Relaxed structures: amorphous SiO2/HfO2 with an oxide layer of 50% Gd and 50% Sn

Each slab has the added oxide between SiO2 below and HfO2 above. Learned potentials melted, quenched and relaxed it. DFT then relaxed only its middle, for up to 12 steps.

A slab (Gd4Hf24O110Si24Sn4), relaxed in r2SCAN:
166
Lattice="10.5 0 0 0 10.5 0 0 0 29" pbc="T T F"
O 0.218 3.483 5.145
O 7.656 1.917 5.219
O 2.867 2.865 5.184
O 5.545 3.432 5.15
O 0.972 0.906 5.282
O 0.403 8.743 5.339
O 8.999 10.304 5.338
O 10.279 6.094 5.456
O 8.203 4.44 5.555
Si 1.363 2.436 5.672
Si 7.058 3.302 5.767
Si 9.795 4.607 5.906
O 2.228 7.192 5.868
Si 0.024 10.211 5.86
Si 4.264 2.882 6.03
Si 7.805 0.562 6.084
Si 0.621 7.326 6.079
O 6.435 10.212 6.08
O 4.045 9.175 6.329
O 4.459 1.349 6.558
Si 3.308 7.849 6.877
Si 5.028 10.358 6.862
O 4.31 6.599 7.167
O 1.403 2.57 7.294
O 6.815 3.069 7.338
O 4.238 3.925 7.287
O 10.083 4.404 7.517
O 0.079 10.281 7.498
O 8.265 0.832 7.629
O 2.075 5.135 7.699
O 0.199 7.421 7.663
Si 3.682 5.298 7.921
Si 1.043 3.939 8.094
O 2.537 8.238 8.266
O 5.268 10.115 8.441
Si 9.358 0.05 8.55
Si 6.703 2.947 8.951
Si 1.091 7.955 8.97
O 8.691 9.265 9.25
O 6.068 4.341 9.438
O 3.968 5.622 9.53
O 9.997 1.051 9.61
O 5.753 1.788 9.581
O 8.133 2.926 9.706
O 1.189 3.607 9.709
Si 5.494 0.212 9.933
O 0.868 9.344 9.88
O 1.031 6.762 10.008
Si 5.254 5.128 10.551
Si 0.247 0.09 10.702
O 6.815 10.169 10.739
O 8.697 5.315 10.79
Si 8.225 9.383 10.824
O 4.188 10.322 10.822
Si 8.528 3.704 11.07
Si 0.943 2.824 11.186
Gd 2.294 5.635 11.22
O 6.254 6.221 11.218
O 1.234 1.209 11.352
O 8.157 7.918 11.42
O 9.913 3.088 11.601
Si 7.827 6.389 11.648
O 9.478 10.102 11.618
O 4.378 4.482 11.699
O 7.415 3.531 12.23
O 1.869 3.654 12.189
O 2.56 8.444 12.168
Si 3.693 9.705 12.278
O 5.038 9.055 12.931
O 3.095 0.326 13.243
O 8.167 6.051 13.245
O 0.413 6.97 13.207
O 2.805 6.163 13.394
Si 1.953 7.558 13.462
Gd 3.595 4.034 13.776
Sn 7.04 4.408 13.967
O 5.621 2.976 14.262
O 5.533 5.625 14.345
O 7.44 9.422 14.596
Gd 1.516 0.527 14.733
Sn 9.843 6.152 14.704
O 1.952 8.503 14.752
Sn 5.503 9.41 14.781
O 9.963 10.319 14.852
O 1.95 2.72 15.163
O 8.625 4.536 15.32
Si 8.824 9.4 15.426
O 5.016 0.547 15.712
O 9.233 7.787 15.694
O 4.586 7.966 15.738
O 0.831 5.406 15.842
O 3.819 4.302 16.075
Hf 5.486 2.411 16.166
Hf 5.305 6.093 16.285
O 7.379 1.981 16.618
Hf 1.958 3.961 16.682
O 2.139 10.435 16.724
O 6.305 4.319 16.792
Gd 2.543 8.225 16.836
O 6.991 6.891 16.865
O 8.458 9.755 17.047
Sn 8.169 3.957 17.413
O 3.844 6.412 17.708
O 4.452 2.173 17.919
O 9.574 2.493 17.885
Hf 8.455 7.706 17.875
O 0.211 8.283 17.916
O 9.112 5.663 18.112
Hf 8.128 0.928 18.202
O 1.766 2.478 18.161
O 3.939 9.407 18.24
Hf 3.007 0.738 18.299
O 1.684 5.057 18.641
O 7.077 8.463 19.045
O 7.25 3.057 19.052
O 6.488 0.582 19.189
O 1.463 0.318 19.549
Hf 0.276 2.186 19.512
Hf 3.38 5.93 19.521
Hf 5.485 2.423 19.645
Hf 0.09 5.815 19.559
Hf 5.405 9.279 19.605
Hf 0.67 8.936 19.696
O 9.416 0.667 19.841
O 1.761 7.291 19.878
O 4.215 0.688 20.121
O 9.969 3.998 20.118
O 4.24 4.109 20.052
O 9.554 7.593 20.055
O 4.383 7.562 20.164
O 0.275 2.317 21.724
O 5.524 2.316 21.722
O 0.276 5.817 21.725
O 5.526 5.818 21.725
O 0.276 9.316 21.724
O 5.526 9.316 21.725
O 2.997 2.314 21.919
O 8.247 2.314 21.918
O 2.997 5.813 21.919
O 8.248 5.813 21.92
O 2.998 9.312 21.92
O 8.247 9.313 21.92
Hf 4.111 0.563 22.207
Hf 9.361 0.563 22.207
Hf 4.111 4.063 22.207
Hf 9.363 4.063 22.208
Hf 4.112 7.563 22.209
Hf 9.362 7.564 22.208
Hf 1.525 2.312 23.308
Hf 6.774 2.312 23.308
Hf 1.525 5.812 23.31
Hf 6.776 5.812 23.309
Hf 1.526 9.31 23.309
Hf 6.775 9.311 23.308
O 0.23 0.566 23.681
O 2.671 0.561 23.73
O 5.479 0.567 23.68
O 7.921 0.561 23.73
O 0.229 4.066 23.682
O 2.671 4.062 23.733
O 5.48 4.066 23.68
O 7.921 4.062 23.732
O 0.229 7.567 23.684
O 2.67 7.559 23.732
O 5.479 7.566 23.683
O 7.92 7.561 23.732

A slab (Gd4Hf24O110Si24Sn4), relaxed in r2SCAN:
166
Lattice="10.5 0 0 0 10.5 0 0 0 29" pbc="T T F"
O 1.528 5.65 5.223
O 10.086 7.745 5.322
O 2.357 2.89 5.425
O 7.409 8.107 5.411
O 4.692 8.739 5.364
O 2.846 0.21 5.472
O 0.362 1.265 5.498
O 3.949 4.829 5.848
O 2.122 8.178 5.843
Si 0.961 7.053 5.905
O 8.904 10.155 5.892
Si 1.901 1.433 5.986
Si 2.369 4.428 5.978
Si 8.849 8.543 6.044
O 8.444 2.309 6.124
O 6.804 4.389 6.137
Si 3.306 9.261 6.07
Si 5.981 8.136 6.174
Si 9.491 1.085 6.344
Si 5.364 5.053 6.618
O 5.612 6.641 6.658
Si 8.04 3.655 6.947
O 9.398 4.539 7.199
O 1.598 4.3 7.434
O 0.579 6.617 7.422
O 6.166 9.104 7.482
O 1.927 1.31 7.619
O 8.875 8.168 7.618
O 3.611 9.394 7.67
O 9.86 1.13 7.931
Si 0.256 5.11 7.937
O 5.057 4.369 8.049
O 7.438 3.297 8.424
Si 4.966 9.235 8.561
Si 0.757 1.27 8.736
Si 6.149 3.906 9.186
Si 8.965 8.144 9.249
O 5.069 0.02 9.503
O 0.348 2.633 9.527
O 0.549 5.101 9.531
O 4.877 7.906 9.517
O 8.451 6.65 9.588
O 0.024 8.281 9.662
O 1.044 0.295 9.979
O 5.348 2.818 10.047
O 2.738 3.269 10.032
Si 1.208 3.769 10.221
O 8.137 9.178 10.235
O 6.635 4.979 10.28
O 2.513 8.075 10.54
Si 4.009 2.793 10.915
Si 7.781 5.954 10.896
Si 4.063 7.898 10.93
Si 0.965 8.14 10.963
Si 5.114 0.133 11.12
Si 0.467 0.383 11.545
O 6.64 0.479 11.493
O 9.34 0.586 11.554
O 4.053 1.299 11.551
O 8.993 5.092 11.63
Si 8.03 10.114 11.604
O 0.59 6.789 11.746
O 0.965 4.128 11.8
O 4.218 6.539 11.786
O 4.615 9.204 11.762
O 7.181 6.971 11.939
O 0.727 9.34 12.028
O 3.928 3.833 12.154
Si 10.47 5.392 12.196
O 1.245 1.457 12.418
Si 4.1 5.312 12.835
O 7.885 9.5 13.128
O 5.471 5.247 13.681
O 2.78 5.413 13.747
O 0.106 5.452 13.807
Gd 2.011 2.822 13.859
Gd 6.933 7.195 14.055
O 7.579 2.047 14.514
O 7.795 5.085 14.496
O 4.514 2.625 14.576
Sn 6.311 3.593 14.637
Hf 7.838 0.096 14.949
O 0.127 3.039 14.996
O 2.062 8.236 15.049
Hf 1.582 6.309 15.126
O 9.945 0.109 15.158
O 2.447 0.867 15.265
Sn 9.467 4.602 15.397
O 5.813 10.442 15.371
O 7.942 8.552 15.657
Sn 1.191 9.861 15.772
O 5.623 7.157 15.946
Hf 4.297 1.184 15.961
O 10.147 6.373 16.005
O 1.987 4.877 16.339
O 6.158 3.983 16.548
Gd 9.906 1.814 16.767
O 8.766 3.694 17.023
O 7.951 0.506 17.093
Sn 9.117 7.758 17.088
O 0.422 8.552 17.1
Hf 5.851 5.74 17.288
Gd 5.95 9.01 17.258
O 4.06 2.527 17.454
O 7.862 6.2 17.555
O 4.367 0.025 17.669
O 0.919 0.295 17.743
O 3.972 5.524 17.794
O 0.931 2.945 18.004
Hf 2.66 3.901 18.075
O 7.821 8.77 18.47
O 5.655 7.315 18.836
Hf 7.953 3.645 18.854
O 2.438 7.821 18.973
Hf 7.882 0.394 19.147
O 9.218 2.024 19.106
O 6.489 2.12 19.071
O 9.801 7.439 19.113
Hf 0.806 8.894 19.095
Hf 4.604 1.294 19.221
Hf 1.038 1.476 19.429
Hf 3.809 6.622 19.443
O 6.458 4.994 19.472
Hf 7.887 6.792 19.498
O 2.835 2.32 19.599
O 2.639 4.983 19.804
O 9.103 4.953 19.785
O 9.732 10.145 19.822
O 5.997 10.24 19.768
O 2.213 10.272 19.854
O 0.774 0.967 21.414
O 4.275 0.966 21.416
O 7.777 0.968 21.415
O 0.777 6.215 21.414
O 4.276 6.216 21.411
O 7.775 6.218 21.413
O 0.779 3.69 21.61
O 4.277 3.689 21.611
O 7.777 3.691 21.609
O 0.782 8.941 21.612
O 4.278 8.939 21.611
O 7.777 8.941 21.61
Hf 2.528 4.804 21.898
Hf 6.028 4.805 21.897
Hf 9.528 4.804 21.896
Hf 2.53 10.055 21.901
Hf 6.028 10.055 21.9
Hf 9.529 10.054 21.898
Hf 0.778 2.218 22.999
Hf 4.278 2.219 23
Hf 7.778 2.219 22.999
Hf 0.779 7.468 22.998
Hf 4.277 7.467 22.998
Hf 7.777 7.469 22.998
O 2.526 0.926 23.37
O 6.027 0.926 23.37
O 9.528 0.922 23.371
O 2.528 3.367 23.428
O 6.028 3.366 23.425
O 9.528 3.364 23.421
O 2.53 6.176 23.368
O 6.026 6.175 23.368
O 9.527 6.173 23.368
O 2.528 8.616 23.43
O 6.027 8.616 23.426
O 9.528 8.613 23.421

A slab (Gd4Hf24O110Si24Sn4), relaxed in r2SCAN:
166
Lattice="10.5 0 0 0 10.5 0 0 0 30" pbc="T T F"
O 2.196 9.582 5.494
O 3.457 1.497 5.633
O 4.907 9.695 5.653
O 2.229 6.995 5.779
O 3.56 4.339 5.877
O 10.252 8.343 6.01
Si 3.481 10.419 6.064
Si 1.383 8.343 6.213
O 7.583 8.795 6.264
Si 2.72 5.62 6.543
Si 3.714 2.834 6.563
Si 6.082 9.27 6.729
O 9.355 0.16 6.849
O 10.402 2.577 6.774
O 1.267 4.969 6.864
Si 9.071 9.065 6.92
O 5.261 2.635 7.084
O 6.335 0.138 7.545
Si 0.986 3.529 7.538
Si 9.438 1.567 7.63
O 5.471 8.047 7.593
O 2.467 2.821 7.66
O 3.37 10.364 7.705
O 7.912 2.169 7.783
O 3.667 6.087 7.789
O 1.453 8.596 7.819
Si 6.341 1.71 7.9
O 9.073 8.654 8.509
Si 4.519 7.212 8.602
Si 2.511 9.425 8.723
O 0.241 3.894 8.911
O 10.253 1.353 9.024
O 9.43 6.233 9.25
O 3.45 8.221 9.313
O 6.16 1.966 9.503
O 7.886 4.117 9.613
Si 9.486 4.649 9.7
O 5.365 6.666 9.846
Si 9.056 7.718 9.816
O 1.74 10.199 9.855
Si 0.811 0.979 10.229
Si 6.856 3.118 10.467
O 7.588 7.754 10.466
O 1.949 2.103 10.572
O 10.052 8.341 10.945
Si 6.073 7.62 10.974
O 5.437 3.67 11.134
O 9.887 4.325 11.236
O 5.419 9.101 11.207
O 10.344 0.46 11.434
Sn 3.754 2.521 11.35
O 7.846 2.632 11.687
O 4.571 0.927 12.073
Si 10.017 9.5 12.11
Si 8.869 3.741 12.368
O 5.905 6.973 12.418
O 2.913 3.799 12.492
Si 4.763 9.875 12.491
O 7.984 5.01 12.801
O 3.322 9.259 12.918
O 8.585 9.421 12.865
O 0.675 9.288 13.209
O 9.766 3.133 13.562
Sn 6.284 5.502 13.614
O 5.701 9.739 13.839
Si 3.096 4.215 14.034
O 4.22 5.479 14.049
Si 2.081 9.093 13.96
O 1.487 4.51 14.436
Sn 7.423 8.942 14.366
O 2.119 7.616 14.582
Si 0.196 3.513 14.836
O 7.154 7.029 14.826
O 3.797 3.052 14.922
O 2.299 10.313 15.1
O 6.524 4.291 15.161
O 0.838 2.129 15.37
Gd 4.054 7.135 15.78
O 8.047 10.109 15.806
O 9.903 4.44 15.904
Si 1.428 0.805 16.094
Gd 1.037 6.22 16.193
Sn 4.805 4.106 16.352
O 3.097 5.19 16.438
Gd 7.903 5.585 16.593
O 0.144 10.418 16.561
O 5.42 8.572 16.717
O 9.537 7.12 16.829
Si 9.069 0.053 16.99
O 5.607 2.417 17.145
O 5.715 5.853 17.087
O 2.417 7.734 17.085
Gd 4.792 0.171 17.187
O 2.437 1.288 17.318
O 8.867 1.6 17.444
O 8.823 9.599 18.315
O 0.787 6.26 18.61
Hf 5.772 7.851 18.586
O 6.366 9.943 18.607
O 7.679 4.117 18.716
O 7.627 6.99 18.723
Hf 9.611 7.659 18.733
O 4.095 3.917 18.822
O 3.858 9.251 18.753
O 0.65 3.384 18.905
O 4.145 6.734 18.947
O 0.73 8.9 18.943
Hf 2.371 7.678 19.038
Hf 2.541 2.528 19.092
Hf 9.212 2.619 19.121
Hf 5.947 2.83 19.091
O 4.486 1.41 19.361
O 7.344 1.665 19.862
O 9.707 1.002 20.11
Hf 7.696 10.218 20.112
O 2.172 0.942 20.215
Hf 0.674 5.043 20.309
O 9.483 6.298 20.349
Hf 4.176 5.311 20.395
Hf 7.65 5.418 20.396
Hf 0.596 10.164 20.436
Hf 4.035 10.257 20.415
O 5.937 6.395 20.537
O 2.329 6.225 20.6
O 2.412 3.707 20.806
O 9.343 3.828 20.829
O 5.861 3.882 20.823
O 9.303 9.001 20.799
O 5.863 9.235 20.838
O 2.428 8.99 20.877
O 0.625 4.975 22.484
O 4.125 4.974 22.486
O 7.627 4.976 22.485
O 0.625 10.223 22.467
O 4.122 10.222 22.466
O 7.624 10.223 22.468
O 4.13 2.449 22.675
O 0.627 2.452 22.675
O 7.628 2.451 22.677
O 0.625 7.697 22.667
O 4.127 7.697 22.669
O 7.626 7.696 22.668
Hf 2.378 3.566 22.971
Hf 5.878 3.566 22.972
Hf 9.377 3.567 22.971
Hf 2.376 8.814 22.951
Hf 5.877 8.814 22.951
Hf 9.377 8.812 22.951
Hf 0.627 0.977 24.054
Hf 4.128 0.975 24.054
Hf 7.628 0.977 24.055
Hf 0.626 6.233 24.064
Hf 4.126 6.234 24.065
Hf 7.626 6.233 24.065
O 2.374 4.941 24.44
O 5.876 4.942 24.439
O 9.375 4.941 24.44
O 2.378 10.188 24.419
O 5.875 10.188 24.418
O 9.379 10.186 24.419
O 2.378 2.127 24.491
O 5.879 2.126 24.493
O 9.377 2.126 24.493
O 2.375 7.383 24.484
O 5.876 7.384 24.486
O 9.376 7.383 24.486

A slab (Gd4Hf24O110Si24Sn4), relaxed in r2SCAN:
166
Lattice="10.5 0 0 0 10.5 0 0 0 29" pbc="T T F"
O 2.8 1.732 5.105
O 3.78 4.45 5.198
O 2.109 9.531 5.338
O 5.702 6.305 5.453
O 2.849 6.98 5.53
Si 4.111 5.93 5.849
Si 3.501 2.99 5.888
O 8.087 7.658 5.924
Si 2.239 0.499 6.036
O 0.204 7.961 6.236
Si 1.842 8.138 6.179
O 8.111 5.045 6.326
Si 7.133 6.383 6.326
O 4.866 2.257 6.378
O 9.102 10.183 6.441
O 0.777 1.049 6.463
Si 9.228 8.556 6.693
O 8.94 2.442 6.751
Si 9.775 1.052 7.05
O 2.535 3.349 7.152
O 3.264 0.193 7.317
Si 8.142 3.76 7.351
O 4.159 5.885 7.473
O 6.579 3.515 7.629
O 2.259 8.384 7.748
Si 5.511 2.351 7.852
O 6.653 6.576 7.868
O 4.837 8.443 7.882
Si 3.508 9.333 8.211
Si 5.133 6.892 8.316
O 8.918 8.432 8.284
O 6.283 1.079 8.498
O 9.939 0.973 8.67
Si 2.794 3.078 8.721
O 4.367 2.756 8.921
O 8.663 4.085 8.862
O 1.776 1.891 9.074
Si 0.428 1.481 9.844
Si 8.413 8.731 9.803
O 3.584 9.714 9.757
O 2.539 4.193 9.926
O 4.885 6.66 9.88
O 7.816 10.208 9.889
Si 6.801 0.924 10.028
O 7.241 7.699 10.226
Si 8.707 3.414 10.332
O 7.511 2.306 10.472
O 10.152 2.704 10.567
O 0.883 0.447 11.02
O 5.523 0.585 10.976
Si 5.877 7.29 11.002
O 9.456 8.643 11.082
Si 4.392 9.93 11.15
O 8.548 4.588 11.38
Si 2.755 3.815 11.511
O 2.734 2.211 11.618
O 5.139 8.583 11.645
Si 2.03 0.851 12.13
O 4.228 4.241 12.082
O 6.236 6.229 12.127
O 3.243 10.28 12.217
O 1.557 4.429 12.441
Si 9.056 9.067 12.625
O 8.127 10.394 12.625
Sn 8.114 5.874 12.744
O 6.833 2.08 13.297
Sn 5.598 3.581 13.314
O 8.209 7.807 13.307
O 10.069 5.957 13.407
O 1.448 1.157 13.573
Si 0.452 4.562 13.624
O 10.271 9.249 13.709
Si 7.51 0.73 13.921
O 7.074 4.759 14.008
O 9.892 3.428 14.081
O 6.376 10.388 14.661
Sn 0.222 0.541 14.925
O 8.791 0.873 14.941
O 4.744 3.732 15.08
O 1.188 4.78 15.083
Gd 9.994 7.47 15.253
Gd 5.891 8.502 15.394
O 3.723 8.913 15.353
O 1.128 9.595 16.014
Gd 3.129 4.855 16.11
O 8.044 8.062 16.091
O 0.729 2.047 16.23
Sn 9.943 3.816 16.166
Gd 6.657 4.601 16.201
O 8.797 5.612 16.229
O 1.674 7.136 16.156
Si 2.436 8.62 16.202
O 4.853 6.364 16.314
O 8.135 2.924 16.562
O 2.995 3.149 17.841
O 0.277 5.186 17.825
O 2.916 8.401 17.822
O 6.184 8.431 17.777
O 5.903 3.37 17.904
Hf 8.061 7.277 17.891
O 10.017 7.907 17.941
O 9.888 0.405 18.062
O 2.99 0.607 18.118
O 6.391 0.735 18.117
Hf 8.258 1.731 18.23
O 10.001 2.904 18.198
O 3.024 5.798 18.185
O 6.567 5.883 18.167
Hf 1.224 1.76 18.292
Hf 1.244 6.934 18.343
Hf 4.755 6.995 18.315
Hf 4.642 1.877 18.468
O 8.099 8.537 19.488
Hf 9.927 9.549 19.532
Hf 6.39 9.715 19.506
O 8.063 3.171 19.634
Hf 2.943 4.332 19.626
Hf 6.461 4.406 19.602
Hf 9.994 4.379 19.586
Hf 2.928 9.668 19.57
O 1.231 8.473 19.731
O 4.637 8.506 19.736
O 1.308 3.163 19.809
O 8.381 5.694 19.918
O 1.173 0.473 19.971
O 4.692 0.507 20.036
O 8.195 0.461 20.02
O 4.615 3.174 19.988
O 4.761 5.746 20.001
O 1.191 5.749 20.066
O 2.962 4.579 21.67
O 6.462 4.577 21.672
O 9.962 4.58 21.674
O 2.963 9.827 21.671
O 6.462 9.828 21.671
O 9.961 9.829 21.67
O 2.963 1.855 21.866
O 6.463 1.855 21.868
O 9.962 1.856 21.867
O 2.963 7.105 21.868
O 6.464 7.104 21.868
O 9.964 7.107 21.864
Hf 1.212 0.743 22.153
Hf 4.713 0.742 22.155
Hf 8.211 0.744 22.155
Hf 1.212 5.993 22.156
Hf 4.713 5.993 22.156
Hf 8.213 5.992 22.155
Hf 2.963 3.328 23.254
Hf 6.463 3.33 23.256
Hf 9.963 3.329 23.256
Hf 2.963 8.579 23.255
Hf 6.464 8.577 23.255
Hf 9.963 8.578 23.253
O 1.216 4.623 23.628
O 4.709 4.623 23.628
O 8.209 4.625 23.63
O 1.211 9.873 23.626
O 4.712 9.873 23.628
O 8.211 9.873 23.628
O 1.212 2.182 23.678
O 4.712 2.182 23.68
O 8.213 2.184 23.68
O 1.212 7.432 23.68
O 4.713 7.432 23.68
O 8.215 7.432 23.68

A slab (Gd4Hf24O110Si24Sn4), relaxed in r2SCAN:
166
Lattice="10.5 0 0 0 10.5 0 0 0 30" pbc="T T F"
O 2.996 5.014 5.42
O 5.366 3.873 5.821
O 5.246 6.572 5.761
Si 4.455 5.193 6.123
O 0.257 4.085 6.385
O 7.318 8.254 6.356
Si 1.819 4.564 6.488
O 7.016 1.911 6.56
O 10.146 8.079 6.71
Si 5.887 7.631 6.846
O 3.101 0.407 6.942
O 2.465 3.141 7.009
Si 5.922 2.995 7.081
O 4.772 8.794 7.099
O 1.563 6.036 7.151
Si 8.675 8.676 7.194
O 8.685 10.321 7.242
O 2.119 8.527 7.528
Si 8.118 1.306 7.594
Si 0.922 7.451 7.59
Si 3.167 1.871 7.689
O 9.255 2.443 7.705
Si 3.418 9.474 7.675
O 4.739 2.2 7.838
Si 10.026 3.853 7.838
O 4.248 5.209 7.781
O 6.521 4.073 8.172
O 9.201 5.213 8.239
O 6.17 6.789 8.219
O 8.483 7.932 8.619
Si 5.619 5.339 8.692
O 7.323 1.287 9.009
O 0.644 3.569 8.992
O 2.486 1.594 9.145
Si 9.276 6.598 9.137
O 0.328 7.123 9.084
O 3.622 9.763 9.277
Si 3.26 0.589 10.161
O 5.305 5.351 10.249
O 9.109 2.648 10.306
Si 8.107 1.399 10.458
Si 0.092 3.245 10.506
O 8.564 6.264 10.529
O 2.84 6.355 10.613
O 8.954 0.111 10.933
O 4.448 1.348 10.941
O 3.527 3.773 11.139
Si 3.93 5.352 11.159
O 0.918 2.148 11.32
O 2.271 0.036 11.371
O 10.46 4.557 11.441
Gd 1.89 8.134 11.418
O 7.099 1.674 11.667
O 7.861 8.435 11.874
O 10.422 8.689 11.884
Si 4.165 2.574 12.007
Si 8.051 6.849 11.955
Si 9.071 9.483 12.108
Si 1.671 1.247 12.397
O 6.591 6.37 12.361
O 8.114 3.911 12.559
O 4.243 5.628 12.742
Si 9.563 4.638 12.818
Si 7.066 2.727 12.889
O 5.444 3.026 12.896
O 2.945 2.072 12.97
O 9.106 6.207 13.052
O 2.536 8.074 13.385
Si 5.531 6.168 13.54
O 0.747 0.686 13.553
O 8.791 10.004 13.646
O 10.4 4.078 14.044
O 4.328 0.107 14.287
O 7.524 2.181 14.322
O 5.229 7.467 14.439
O 6.269 5.114 14.579
Sn 3.759 8.729 14.698
Si 8.443 9.493 15.151
O 8.075 7.965 15.345
Sn 0.773 0.557 15.52
Gd 1.296 4.054 15.719
O 3.415 4.574 15.709
O 7.456 0.03 15.914
O 2.19 1.926 15.889
O 2.259 9.758 15.908
Hf 3.824 0.734 16.034
O 9.887 9.717 16.034
Sn 5.264 4.205 16.098
Gd 8.034 6 16.059
Hf 8.03 1.909 16.161
O 10.065 2.14 16.344
O 10.201 5.519 16.549
O 4.646 9.344 16.606
O 7.175 3.622 16.663
O 5.058 2.172 16.806
O 5.847 5.846 17.164
O 1.197 3.917 18.199
O 8.722 7.082 18.249
O 0.839 0.561 18.334
O 8.645 1.028 18.253
Gd 10.106 9.188 18.294
O 3.519 0.559 18.37
O 0.879 7.443 18.403
O 9.102 3.982 18.537
Hf 10.376 5.694 18.493
O 3.539 7.443 18.489
Hf 10.361 2.304 18.61
Hf 4.667 9.216 18.551
O 4.125 4.018 18.683
Hf 4.897 2.068 18.852
Sn 4.934 5.993 18.884
O 5.974 0.208 19.11
O 6.031 7.896 19.206
O 6.574 2.523 19.825
Hf 7.701 0.685 19.942
Hf 2.427 3.995 19.941
Hf 2.167 0.448 19.976
O 6.585 5.535 19.95
Hf 7.752 7.331 19.961
Hf 2.17 7.519 19.99
Hf 7.874 4.023 20.059
O 1.269 5.643 20.117
O 1.223 2.301 20.164
O 1.076 9.266 20.186
O 8.589 9.277 20.181
O 3.628 9.305 20.398
O 3.712 2.177 20.476
O 9.069 2.231 20.479
O 3.732 5.797 20.512
O 9.071 5.761 20.483
O 2.56 0.517 22.111
O 7.811 0.517 22.1
O 2.561 3.996 22.109
O 7.812 3.995 22.101
O 2.573 7.506 22.106
O 7.824 7.506 22.096
O 5.089 0.508 22.305
O 10.341 0.508 22.306
O 5.09 4.001 22.305
O 10.341 4.001 22.307
O 5.1 7.505 22.294
O 10.352 7.504 22.297
Hf 3.973 2.255 22.597
Hf 9.224 2.254 22.59
Hf 3.985 5.754 22.588
Hf 9.237 5.752 22.583
Hf 3.984 9.255 22.59
Hf 9.237 9.255 22.581
Hf 1.315 0.505 23.697
Hf 6.568 0.506 23.689
Hf 1.316 4.001 23.696
Hf 6.568 4.001 23.689
Hf 1.322 7.503 23.69
Hf 6.574 7.504 23.681
O 0.167 2.254 24.12
O 2.611 2.256 24.078
O 5.42 2.256 24.118
O 7.861 2.256 24.069
O 0.178 5.757 24.114
O 2.619 5.753 24.06
O 5.429 5.759 24.11
O 7.869 5.753 24.052
O 0.177 9.251 24.113
O 2.618 9.257 24.062
O 5.43 9.252 24.111
O 7.87 9.257 24.05
